Relaxed structures: Immm RbO(001) on Cc Cu2GeS3(010)

3 cells of RbO(001) on 2 of Cu2GeS3(010), with [110] along [101]; the film is strained by +3.1% and +1.9% in the plane and −1.4% along its normal. The learned potential PET-MAD placed the film on the substrate, for up to three pairs of terminations. DFT then relaxed up to 6 Å on each side of the interface, with the rest of the substrate held and the rest of the film rigid, and the same atoms of each slab alone.

The interface (32 Cu, 16 Ge, 36 O, 36 Rb and 48 S atoms), relaxed in r2SCAN+rVV10:
168
Lattice="-4.3048 6.0674 0 -8.4963 -6.0674 0 0 0 57.6" pbc="T T F"
S -10.55 -0.777 6.913
S -4.15 -0.777 6.913
S -8.415 -3.732 7.006
S -6.32 2.336 7.006
Ge -10.279 -2.809 7.593
Ge -8.184 3.259 7.593
Cu -12.375 0.239 7.7
Cu -5.974 0.239 7.7
Cu -9.631 -0.06 8.904
Cu -3.231 -0.06 8.904
Cu -7.413 -3.082 8.984
S -9.548 2.242 8.961
S -3.148 2.242 8.961
Cu -5.318 2.985 8.984
S -7.436 -0.78 9.054
S -5.34 5.287 9.054
Ge -6.319 -0.128 10.833
Ge -4.224 5.94 10.833
S -8.486 -3.848 10.879
Cu -10.644 -3.025 10.864
Cu -4.243 -3.025 10.864
S -10.6 -0.742 10.863
S -4.199 -0.742 10.863
S -6.39 2.219 10.879
S -7.449 -0.81 12.73
S -5.353 5.258 12.73
Ge -7.357 -3.15 12.785
Cu -9.601 -0.001 12.759
Cu -3.2 -0.001 12.759
S -9.55 2.277 12.752
S -3.15 2.277 12.752
Ge -5.261 2.917 12.785
S -8.473 -3.805 14.571
Cu -10.616 -3.036 14.625
S -10.626 -0.771 14.633
S -4.225 -0.771 14.633
Cu -12.768 -0.002 14.579
Cu -6.367 -0.002 14.579
S -6.377 2.263 14.571
Cu -8.52 3.032 14.625
Cu -7.448 -3.034 16.445
Ge -9.51 -0.117 16.419
Ge -3.109 -0.117 16.419
Cu -5.352 3.033 16.445
S -7.398 -0.757 16.452
S -9.601 2.224 16.474
S -3.2 2.224 16.474
S -5.302 5.311 16.452
S -8.446 -3.791 18.337
S -10.649 -0.81 18.315
S -4.248 -0.81 18.315
Cu -6.4 -0.001 18.344
Cu 0 -0.001 18.344
S -6.35 2.277 18.337
Ge -10.557 -3.15 18.37
Ge -8.462 2.917 18.37
Cu -7.415 -3.036 20.21
S -7.425 -0.771 20.218
Cu -9.568 -0.002 20.164
Cu -3.167 -0.002 20.164
S -9.578 2.263 20.156
S -3.177 2.263 20.156
Cu -5.32 3.032 20.21
S -5.329 5.297 20.218
Cu -4.248 -3.034 22.03
S -10.598 -0.757 22.037
S -4.197 -0.757 22.037
Ge -12.71 -0.117 22.004
Ge -6.309 -0.117 22.004
Cu -2.152 3.033 22.03
S -8.496 -3.843 22.058
S -6.401 2.224 22.058
Ge -7.351 -3.154 23.946
S -7.431 -0.805 23.918
Cu -9.591 0.021 23.931
Cu -3.173 0.024 23.928
S -9.535 2.289 23.924
S -3.138 2.291 23.931
S -5.341 5.263 23.924
Ge -5.265 2.909 23.969
S -8.486 -3.812 25.727
Cu -4.236 -2.887 25.8
S -10.618 -0.814 25.796
S -4.164 -0.656 25.836
S -6.398 2.296 25.757
Cu -4.293 6.038 25.834
Cu -6.339 -0.014 25.867
Cu -2.176 2.974 25.883
Cu -6.98 -2.793 27.041
Ge -9.181 0.176 27.088
Cu -4.897 3.356 27.078
S -9.445 2.241 27.712
S -7.339 -0.753 27.825
S -0.983 -0.624 27.765
S -3.083 2.289 27.826
Ge -3.224 -0.03 27.868
Rb -9.216 -2.805 30.263
Rb -4.946 3.452 30.438
Rb -4.88 -2.233 30.473
O -7.031 -3.285 32.107
O -11.271 -1.887 32.126
O -7.083 -1.843 32.148
O -2.788 2.739 32.182
O -7.098 2.8 32.194
O -2.755 -1.826 32.258
Rb -11.302 0.449 33.556
Rb -7.063 0.464 33.585
Rb -2.767 0.463 33.626
Rb -9.157 -2.578 33.757
Rb -4.939 -2.589 33.798
Rb -4.912 3.486 33.795
O -9.122 -4.869 35.434
O -9.179 -0.292 35.426
O -4.916 -0.291 35.435
O -0.624 -0.289 35.431
O -9.184 1.195 35.424
O -4.916 1.196 35.44
Rb -11.307 0.453 37.093
Rb -7.04 0.453 37.093
Rb -2.773 0.453 37.093
Rb -9.155 -2.581 37.178
Rb -4.888 -2.581 37.178
Rb -4.925 3.486 37.178
O -7.021 -3.34 38.867
O -11.289 -1.821 38.867
O -7.022 -1.821 38.867
O -2.755 -1.821 38.867
O -7.058 2.728 38.867
O -2.791 2.728 38.867
Rb -9.155 -2.581 40.556
Rb -4.888 -2.581 40.556
Rb -11.307 0.453 40.641
Rb -7.04 0.453 40.641
Rb -2.773 0.453 40.641
Rb -4.926 3.486 40.556
O -9.136 -4.854 42.33
O -9.173 -0.306 42.33
O -4.906 -0.306 42.33
O -0.639 -0.306 42.33
O -9.174 1.213 42.33
O -4.907 1.213 42.33
Rb -11.307 0.453 44.018
Rb -7.04 0.453 44.018
Rb -2.773 0.453 44.018
Rb -9.155 -2.581 44.104
Rb -4.888 -2.581 44.104
Rb -4.925 3.486 44.104
O -7.027 -3.339 45.776
O -11.29 -1.831 45.778
O -7.023 -1.831 45.778
O -2.756 -1.831 45.778
O -7.065 2.729 45.776
O -2.798 2.729 45.776
Rb -11.316 0.453 47.437
Rb -7.049 0.453 47.437
Rb -2.782 0.453 47.437
Rb -9.158 -2.584 47.555
Rb -4.891 -2.584 47.555
Rb -4.929 3.484 47.555
O -9.148 -4.86 49.137
O -9.186 -0.306 49.135
O -4.919 -0.306 49.135
O -0.652 -0.306 49.135
O -9.186 1.208 49.137
O -4.919 1.208 49.137
Rb -11.321 0.445 50.685
Rb -7.054 0.445 50.685
Rb -2.787 0.445 50.685

The strained slab of Immm RbO(001) alone (36 O and 36 Rb atoms), relaxed in r2SCAN+rVV10:
72
Lattice="-4.3048 6.0674 0 -8.4963 -6.0674 0 0 0 33.6" pbc="T T F"
Rb -9.155 -2.594 6.758
Rb -4.888 -2.594 6.758
Rb -4.926 3.474 6.758
O -7.021 -3.343 8.245
O -11.289 -1.839 8.243
O -7.022 -1.839 8.244
O -2.755 -1.839 8.243
O -7.058 2.724 8.245
O -2.791 2.724 8.245
Rb -11.3 0.443 9.818
Rb -7.033 0.443 9.818
Rb -2.766 0.443 9.818
Rb -9.154 -2.589 9.994
Rb -4.887 -2.589 9.994
Rb -4.925 3.479 9.994
O -9.128 -4.872 11.612
O -9.162 -0.305 11.613
O -4.895 -0.305 11.613
O -0.628 -0.305 11.613
O -9.165 1.195 11.612
O -4.898 1.195 11.612
Rb -11.295 0.446 13.294
Rb -7.028 0.446 13.294
Rb -2.761 0.446 13.294
Rb -9.143 -2.588 13.38
Rb -4.876 -2.588 13.38
Rb -4.913 3.479 13.38
O -7.009 -3.347 15.069
O -11.277 -1.828 15.069
O -7.01 -1.828 15.069
O -2.743 -1.828 15.069
O -7.046 2.721 15.069
O -2.779 2.721 15.069
Rb -9.143 -2.588 16.757
Rb -4.876 -2.588 16.757
Rb -11.295 0.446 16.843
Rb -7.028 0.446 16.843
Rb -2.761 0.446 16.843
Rb -4.914 3.479 16.757
O -9.124 -4.861 18.532
O -9.161 -0.313 18.531
O -4.894 -0.313 18.531
O -0.627 -0.313 18.531
O -9.162 1.206 18.532
O -4.895 1.206 18.532
Rb -11.295 0.446 20.22
Rb -7.028 0.446 20.22
Rb -2.761 0.446 20.22
Rb -9.143 -2.588 20.306
Rb -4.876 -2.588 20.306
Rb -4.913 3.479 20.306
O -7.015 -3.346 21.978
O -11.278 -1.838 21.98
O -7.011 -1.838 21.98
O -2.744 -1.838 21.98
O -7.053 2.722 21.978
O -2.785 2.722 21.978
Rb -11.304 0.446 23.638
Rb -7.037 0.446 23.638
Rb -2.77 0.446 23.638
Rb -9.146 -2.591 23.757
Rb -4.879 -2.591 23.757
Rb -4.917 3.477 23.757
O -9.136 -4.867 25.339
O -9.174 -0.313 25.337
O -4.907 -0.313 25.337
O -0.64 -0.313 25.337
O -9.174 1.201 25.339
O -4.907 1.201 25.339
Rb -11.309 0.438 26.887
Rb -7.042 0.438 26.887
Rb -2.775 0.438 26.887
